Relaxed structures from a DFT study of an N vacancy near the interface of Si3N4 on the polar faces of GaN

They can include metastable forms and reference structures, such as a clean host or a free molecule. Learned potentials proposed many of the starting structures, and made any amorphous part.

A periodic cell (Ga150H42N291Si100, net moment 1 μB), relaxed in HSE06:
583
Lattice="11.0371 11.4701 0 -11.9201 11.4701 0 -0.2932 -0.2245 23.9293" pbc="T T T"
H -4.229 10.308 0.026
H 7.25 10.367 0.005
N -1.753 12.702 0.447
N 9.731 12.71 0.44
N 0.04 6.635 0.54
N -0.399 18.098 0.533
N -2.288 4.409 0.684
N -2.73 15.876 0.684
N 0.773 3.575 0.834
N -0.929 9.638 0.796
N -7.167 11.092 0.778
N 4.312 11.077 0.789
N -4.924 13.446 0.826
N 6.558 13.439 0.819
N -8.074 14.19 0.84
N 3.404 14.179 0.843
N 0.328 15.036 0.834
N -5.786 16.463 0.772
N 5.697 16.452 0.764
N 1.735 20.328 0.835
N -1.368 21.111 0.779
N 3.08 5.789 0.918
N -3.167 7.361 0.931
N -6.206 8.08 0.901
N 5.282 8.085 0.901
N 2.191 8.863 0.867
N -10.224 11.908 0.86
N 1.254 11.902 0.868
N 2.623 17.242 0.885
N -3.593 18.82 0.91
N -4.056 10.408 1.014
N 7.432 10.425 0.993
Ga -2.24 10.973 1.322
Ga 9.248 10.981 1.308
Ga -3.175 13.972 1.256
Ga 8.304 13.973 1.253
Ga -1.768 19.313 1.339
Ga 0.415 1.688 1.359
Ga -0.521 4.879 1.415
Ga 1.787 7.035 1.377
Ga -1.338 7.843 1.354
Ga 0.852 10.182 1.405
Ga -0.031 13.151 1.363
Ga 5.255 14.645 1.413
Ga -6.224 14.656 1.419
Ga -0.961 16.346 1.413
Ga 4.319 17.732 1.419
Ga 1.35 18.499 1.364
Ga 0.411 21.656 1.391
Ga 2.593 4.089 1.471
Ga -3.627 5.564 1.458
Ga 4.773 6.286 1.454
Ga 7.029 8.627 1.513
Ga -7.554 9.341 1.495
Ga 3.946 9.329 1.539
Ga -5.385 11.748 1.454
Ga 6.092 11.746 1.456
Ga -8.535 12.377 1.456
Ga 2.945 12.365 1.465
Ga 2.148 15.549 1.469
Ga -4.066 17.033 1.458
Ga -4.473 8.619 1.565
N 0.366 1.752 3.336
N -2.678 2.507 3.271
N -0.511 4.835 3.337
N -1.373 7.848 3.316
N -2.255 10.94 3.302
N 9.245 10.952 3.285
N -0.082 13.21 3.341
N -3.119 13.979 3.274
N -0.947 16.303 3.336
N -1.785 19.319 3.299
N 2.577 4.012 3.412
N -3.602 5.551 3.38
N 4.833 6.371 3.442
N 1.686 7.092 3.359
N 7.074 8.634 3.408
N -7.561 9.369 3.414
N 0.823 10.119 3.374
N -5.384 11.677 3.408
N 6.094 11.664 3.406
N -8.436 12.427 3.407
N 3.046 12.401 3.419
N 5.214 14.73 3.373
N -6.264 14.756 3.383
N 2.134 15.463 3.412
N -4.041 17.023 3.379
N 4.38 17.787 3.389
N 1.264 18.558 3.351
N 0.388 21.598 3.363
N -4.473 8.618 3.468
N 3.949 9.335 3.47
Ga -1.375 1.246 3.989
Ga 0.808 3.518 4
Ga -2.267 4.269 3.982
Ga 3.028 5.822 3.984
Ga -0.056 6.602 4.022
Ga -3.128 7.337 4.02
Ga 2.13 8.854 4.034
Ga -0.946 9.647 3.982
Ga -4.021 10.434 4.011
Ga 7.484 10.444 3.984
Ga -10.23 11.928 3.984
Ga 1.245 11.917 3.991
Ga -1.827 12.709 3.995
Ga -4.908 13.481 3.96
Ga 6.573 13.465 3.958
Ga -8.016 14.214 4.034
Ga 3.464 14.192 4.033
Ga 0.364 14.978 3.999
Ga -2.706 15.742 3.982
Ga -5.818 16.527 4.043
Ga 5.664 16.498 4.023
Ga 2.59 17.271 3.981
Ga -0.479 18.07 4.013
Ga -3.536 18.807 3.992
Ga 1.689 20.331 4.021
Ga -1.376 21.121 3.968
Ga -6.246 8.084 4.06
Ga 4.356 11.137 4.082
Ga -7.13 11.162 4.059
Ga 5.348 8.12 4.169
N -2.275 4.268 5.934
N 2.972 5.788 5.944
N -0.968 9.647 5.941
N 7.475 10.434 5.935
N 6.555 13.442 5.931
N -4.926 13.485 5.934
N -2.717 15.752 5.934
N 2.583 17.262 5.947
N -3.549 18.808 5.933
N -1.382 21.118 5.928
N -1.384 1.225 5.953
N 0.797 3.505 5.955
N -0.093 6.575 5.967
N -3.148 7.343 5.961
N -6.255 8.093 5.994
N -9.344 8.87 5.97
N 2.081 8.862 5.974
N -4.035 10.423 5.963
N 4.344 11.067 6.025
N -7.137 11.162 6.002
N -10.23 11.929 5.959
N 1.242 11.921 5.965
N -1.833 12.697 5.959
N -8.022 14.218 5.983
N 3.461 14.181 5.984
N 0.363 14.978 5.954
N 5.669 16.494 5.964
N -5.85 16.58 5.986
N -0.499 18.049 5.959
Ga 6.983 8.619 6.443
Ga 0.377 1.728 6.622
Ga -2.724 2.483 6.582
Ga 2.561 4.013 6.605
Ga -0.513 4.78 6.594
Ga -3.602 5.549 6.566
Ga 4.686 6.392 6.625
Ga 1.679 7.074 6.599
Ga -1.391 7.877 6.606
Ga -4.482 8.629 6.58
Ga 3.865 9.237 6.641
Ga -7.583 9.371 6.613
Ga -10.663 10.15 6.615
Ga 0.787 10.152 6.626
Ga -2.274 10.916 6.614
Ga 9.227 10.911 6.604
Ga -5.367 11.696 6.6
Ga 6.113 11.655 6.594
Ga -8.473 12.438 6.623
Ga 3.008 12.393 6.627
Ga -0.064 13.2 6.624
Ga -3.163 13.971 6.586
Ga 5.228 14.702 6.593
Ga -6.263 14.753 6.597
Ga 2.137 15.478 6.598
Ga -0.945 16.26 6.588
Ga -4.05 17.038 6.56
Ga 4.341 17.765 6.6
Ga 1.277 18.548 6.592
Ga -1.805 19.35 6.594
N 6.957 8.613 8.43
N -2.727 2.491 8.535
N -0.497 4.784 8.546
N -3.606 5.562 8.504
N -6.695 6.286 8.548
N 1.7 7.081 8.542
N -4.489 8.628 8.524
N -3.167 13.969 8.539
N -6.26 14.71 8.545
N 5.22 14.702 8.544
N -0.933 16.26 8.54
N -4.048 17.034 8.496
N 1.271 18.555 8.534
N -1.819 19.373 8.542
N 0.381 1.722 8.595
N 2.566 4.014 8.563
N 4.772 6.28 8.57
N -1.381 7.902 8.556
N -7.59 9.356 8.553
N 3.876 9.351 8.578
N -10.666 10.145 8.586
N 0.804 10.145 8.597
N -2.273 10.91 8.574
N 9.207 10.9 8.563
N -5.378 11.668 8.561
N 6.098 11.659 8.555
N -8.479 12.436 8.578
N 2.999 12.428 8.579
N -0.058 13.196 8.597
N 2.133 15.484 8.556
Ga -2.283 4.294 9.129
Ga -0.07 6.595 9.144
Ga -3.154 7.351 9.124
Ga -6.25 8.079 9.142
Ga 5.222 8.075 9.141
Ga -2.72 15.773 9.125
Ga -0.502 18.07 9.134
Ga -3.606 18.831 9.087
Ga -1.401 1.221 9.19
Ga 0.823 3.508 9.243
Ga -5.357 5.012 9.158
Ga 2.993 5.794 9.211
Ga -9.349 8.856 9.218
Ga 2.113 8.851 9.232
Ga -4.044 10.398 9.191
Ga 7.428 10.378 9.153
Ga -7.164 11.14 9.178
Ga 4.313 11.137 9.175
Ga -1.84 12.699 9.194
Ga 6.546 13.442 9.185
Ga -4.933 13.452 9.187
Ga -8.029 14.22 9.219
Ga 3.45 14.214 9.213
Ga 0.388 14.983 9.237
Ga -5.797 16.486 9.156
Ga 2.567 17.266 9.198
Ga -0.945 9.677 9.288
Ga -10.218 11.909 9.279
Ga 1.258 11.908 9.284
Ga -1.378 21.145 9.277
N -3.142 7.372 11.039
N -2.725 15.809 11.049
N -3.588 18.85 11.01
N -1.422 1.238 11.129
N -2.287 4.334 11.054
N -5.342 4.977 11.11
N -0.069 6.629 11.064
N -6.237 8.041 11.079
N 5.243 8.041 11.077
N 7.421 10.382 11.134
N -7.202 11.087 11.114
N 4.275 11.086 11.113
N -1.862 12.711 11.134
N -5.781 16.45 11.108
N 2.559 17.269 11.144
N -0.507 18.102 11.054
N 0.822 3.523 11.24
N 2.996 5.799 11.154
N -9.337 8.829 11.176
N 2.136 8.827 11.186
N -4.056 10.391 11.161
N -4.932 13.43 11.155
N 6.547 13.425 11.153
N -8.029 14.224 11.173
N 3.449 14.221 11.169
N 0.384 14.997 11.233
N -0.933 9.738 11.322
N -10.208 11.892 11.259
N 1.27 11.892 11.263
N -1.371 21.207 11.309
Ga -0.963 16.335 11.648
Ga -2.711 2.558 11.696
Ga -0.525 4.861 11.655
Ga -3.613 5.617 11.718
Ga -6.685 6.245 11.708
Ga 4.793 6.244 11.705
Ga -1.396 7.891 11.736
Ga -4.486 8.582 11.707
Ga 6.993 8.581 11.702
Ga -7.552 9.276 11.747
Ga 3.925 9.274 11.745
Ga -5.449 11.626 11.719
Ga 6.032 11.619 11.709
Ga -3.151 14.034 11.695
Ga -4.051 17.094 11.705
Ga -1.84 19.362 11.72
Ga 0.346 1.705 11.846
Ga 1.665 7.047 11.824
Ga 9.119 10.993 11.846
Ga -0.093 13.181 11.844
Ga -6.258 14.685 11.775
Ga 5.22 14.68 11.772
Ga 1.228 18.519 11.813
Ga 2.599 4.047 11.927
Ga -2.357 11 11.864
Ga -8.435 12.428 11.86
Ga 3.044 12.427 11.86
Ga 2.16 15.519 11.921
Ga -10.555 10.1 12.003
Ga 0.921 10.101 12.011
H 0.205 1.51 13.389
H -8.184 12.577 13.444
H 3.301 12.578 13.444
H -0.233 12.993 13.388
N -2.536 2.945 13.548
N 5.667 11.475 13.546
N -2.976 14.418 13.547
N -0.686 5.192 13.589
N -3.398 5.765 13.633
N -6.466 6.087 13.604
N 5.014 6.087 13.602
N -1.491 7.808 13.633
N -4.501 8.268 13.596
N 6.979 8.27 13.591
N -5.814 11.481 13.554
N -1.125 16.664 13.582
N -3.836 17.24 13.622
N -1.932 19.28 13.619
N 1.391 7.125 13.745
N -7.425 8.668 13.742
N 4.052 8.667 13.741
N 0.952 18.598 13.736
N 2.946 4.271 13.803
N 2.507 15.74 13.799
N -2.896 11.467 13.939
N 8.581 11.463 13.931
N -6.347 14.594 13.874
N 5.133 14.591 13.87
H -0.02 4.529 14.011
N -9.916 9.809 13.958
N 1.562 9.809 13.962
H -0.458 16.003 14.005
Si -2.327 4.565 14.079
H -7.217 9.601 14.126
H 4.26 9.6 14.123
H -5.377 14.848 14.091
H 6.103 14.844 14.087
Si -2.766 16.039 14.073
Si -3.524 18.879 14.146
Si -3.084 7.406 14.153
Si -5.988 7.597 14.195
Si 5.49 7.597 14.192
Si -0.227 6.829 14.267
Si -0.667 18.302 14.258
Si -7.371 16.108 14.361
Si 4.109 16.105 14.36
H 0.454 2.651 14.467
Si 2.377 8.332 14.483
H -2.158 10.972 14.487
H 9.321 10.969 14.476
H 0.011 14.126 14.459
Si 1.937 19.802 14.48
Si -4.519 11.179 14.624
Si 6.96 11.174 14.619
Si -6.312 12.805 14.589
Si 5.167 12.8 14.58
Si -3.08 13.184 14.713
Si 8.399 13.18 14.71
N 0.555 3.394 15.16
N 0.114 14.867 15.155
Si 2.176 3.906 15.275
Si -10.579 10.594 15.254
Si 0.898 10.593 15.257
N -4.658 12.843 15.289
N 6.82 12.838 15.284
Si 1.736 15.376 15.271
N -10.393 12.271 15.511
N 1.084 12.27 15.511
N -2.274 4.318 15.745
N -0.804 10.645 15.679
N -2.713 15.793 15.739
N -1.243 22.115 15.676
N 2.925 14.207 15.849
N -1.374 1.832 15.905
N -5.788 7.643 15.905
N 5.692 7.643 15.902
N -3.015 7.848 15.859
N -4.891 10.171 15.928
N 6.589 10.169 15.924
N -7.259 11.935 15.907
N 4.22 11.932 15.901
N -1.815 13.305 15.906
N -8.552 14.208 15.851
N -3.454 19.32 15.853
N -0.395 6.779 16.016
N -0.834 18.251 16.008
N -7.22 16.297 16.091
N 4.26 16.294 16.091
Si -0.864 3.455 16.173
N -8.675 8.038 16.17
N 2.804 8.037 16.171
Si -1.304 14.929 16.168
Si -0.095 0.801 16.28
Si -0.537 12.272 16.283
Si -8.895 12.646 16.283
Si 2.584 12.644 16.28
H -2.434 5.105 16.357
N 1.947 5.249 16.407
Si -4.445 8.583 16.438
Si 7.036 8.582 16.435
H -2.874 16.578 16.353
N 1.508 16.719 16.404
Si -1.676 7.577 16.899
Si -7.104 7.924 16.9
Si 4.377 7.925 16.899
N -10.189 10.024 16.894
N 1.288 10.022 16.896
Si -6.206 10.863 16.919
Si 5.274 10.862 16.916
Si -2.116 19.048 16.894
Si -7.387 14.807 16.986
Si 4.091 14.803 16.984
H -5.508 13.516 17.067
H 5.969 13.511 17.066
Si 0.051 17.218 17.15
Si 3.443 5.39 17.206
Si 0.49 5.746 17.156
Si 3.003 16.857 17.206
Si -0.363 10.194 17.299
Si -0.804 21.665 17.295
N -7.234 9.574 17.521
N 4.246 9.574 17.52
N -0.412 4.209 17.614
Si -8.967 9.16 17.596
Si 2.512 9.16 17.597
N -0.853 15.681 17.61
N -6.233 13.821 17.721
N 5.244 13.816 17.719
H -4.667 6.047 17.848
H -5.107 17.517 17.843
N -1.177 8.91 17.936
N -9.327 12.824 17.929
N 2.156 12.818 17.927
N -1.618 20.38 17.932
N -0.142 0.311 18.001
N -0.583 11.782 18.003
N -2.077 6.427 18.093
N 4.064 6.696 18.101
N 7.085 8.764 18.149
N -2.517 17.897 18.087
N 3.622 18.163 18.101
N 3.501 4.001 18.207
N -4.396 8.766 18.152
N -5.076 11.587 18.175
N 6.403 11.585 18.173
N 3.059 15.466 18.206
H -9.874 12.084 18.34
H 1.611 12.077 18.339
N 0.604 6.745 18.587
N 0.165 18.215 18.581
H -3.18 13.611 18.689
H 8.299 13.611 18.686
Si -3.547 5.989 18.802
Si -3.986 17.459 18.797
Si -4.11 10.358 18.877
Si 7.37 10.357 18.875
Si -9.24 14.196 18.943
Si 2.24 14.19 18.943
Si -1.854 15.357 19.049
N -1.824 2.206 19.121
Si -1.413 3.888 19.053
N -2.264 13.676 19.121
Si -6.017 12.746 19.154
Si 5.46 12.742 19.153
N -3.119 4.424 19.343
N -9.366 8.843 19.331
N 2.114 8.842 19.332
N -3.56 15.895 19.343
Si -1.109 0.682 19.418
Si -0.908 6.511 19.377
Si -1.55 12.152 19.42
Si -1.347 17.979 19.37
N -2.499 10.671 19.497
N 8.981 10.67 19.494
Si -1.369 9.295 19.636
Si -1.809 20.764 19.633
Si -4.974 8.121 19.718
Si 6.506 8.121 19.715
Si 4.279 6.275 19.822
Si 3.837 17.743 19.822
Si 1.606 7.263 19.934
Si 1.165 18.732 19.932
N 1.309 3.029 19.97
N -6.937 11.4 19.956
N 4.542 11.395 19.957
N 0.868 14.494 19.969
N -0.543 4.975 20.077
N -8.094 13.758 20.121
N 3.384 13.751 20.123
N -0.981 16.445 20.072
N -6.49 16.372 20.179
N 4.988 16.368 20.18
N -4.417 18.327 20.246
N 2.567 5.859 20.269
N -3.977 6.857 20.251
N -1.58 7.772 20.318
N -6.58 7.921 20.268
N 4.9 7.922 20.268
N -4.835 9.75 20.317
N 6.645 9.749 20.314
N 2.125 17.327 20.266
N -2.017 19.24 20.312
Si -4.364 4.041 20.439
N -5.516 13.95 20.366
N 5.962 13.945 20.364
Si -4.806 15.517 20.441
N -9.775 11.788 20.506
N 1.705 11.783 20.509
Si 1.131 4.657 20.612
N -0.022 9.887 20.582
Si -9.755 10.061 20.573
Si 1.724 10.057 20.576
Si 0.691 16.123 20.609
N -0.464 21.358 20.581
Si -6.691 9.738 20.801
Si 4.788 9.735 20.801
Si -8.142 12.197 20.803
Si 3.339 12.191 20.807
Si -7.018 14.832 20.761
Si 4.46 14.827 20.76
N -0.482 0.934 21.137
Si 1.137 1.6 21.054
H -0.379 10.7 21.098
N -0.923 12.402 21.139
Si 0.697 13.066 21.055
H -0.822 22.17 21.097
Si -2.783 7.371 21.471
N 0.699 7.361 21.546
H 0.153 8.219 21.495
Si -3.221 18.839 21.463
N 0.259 18.828 21.543
H -0.288 19.686 21.493
N -8.333 9.887 21.667
N 3.147 9.88 21.67
Si -4.211 10.089 21.915
Si 7.272 10.086 21.91
N 7.937 11.745 22.15
N -4.109 4.298 22.176
N -3.544 11.746 22.153
N -4.554 15.774 22.18
N 0.782 4.831 22.322
N -3.275 8.739 22.324
N 8.211 8.738 22.315
N 0.339 16.294 22.318
N -1.928 6.026 22.363
N -5.943 10.145 22.4
N 5.538 10.141 22.4
N -7.398 15.102 22.418
N 4.083 15.092 22.418
N -2.368 17.491 22.356
Si -1.663 1.258 22.503
N 1.682 2.301 22.539
N -1.349 3.033 22.523
H -4.348 12.293 22.476
H 7.133 12.289 22.477
N -7.841 12.407 22.478
N 3.637 12.396 22.484
Si -2.107 12.724 22.507
N 1.24 13.766 22.54
N -1.793 14.499 22.526
H -5.988 6.109 22.564
H 5.49 6.118 22.566
Si -0.162 6.235 22.643
Si -0.602 17.699 22.638
Si -2.503 4.395 22.838
Si -2.945 15.863 22.839
Si -6.133 16.193 22.948
Si 5.35 16.184 22.942
Si 0.386 3.353 23.042
Si -7.419 10.827 22.957
Si 4.059 10.815 22.964
Si -8.487 13.874 23.049
Si -0.056 14.818 23.042
Si 2.992 13.865 23.051
H -1.288 9.399 23.706
H 1.498 20.105 23.745
H -1.727 20.872 23.69
H -6.459 7.908 23.813
H 4.995 7.906 23.812
H 1.972 8.648 23.777
H -3.926 18.729 23.828
H -3.51 7.295 23.852
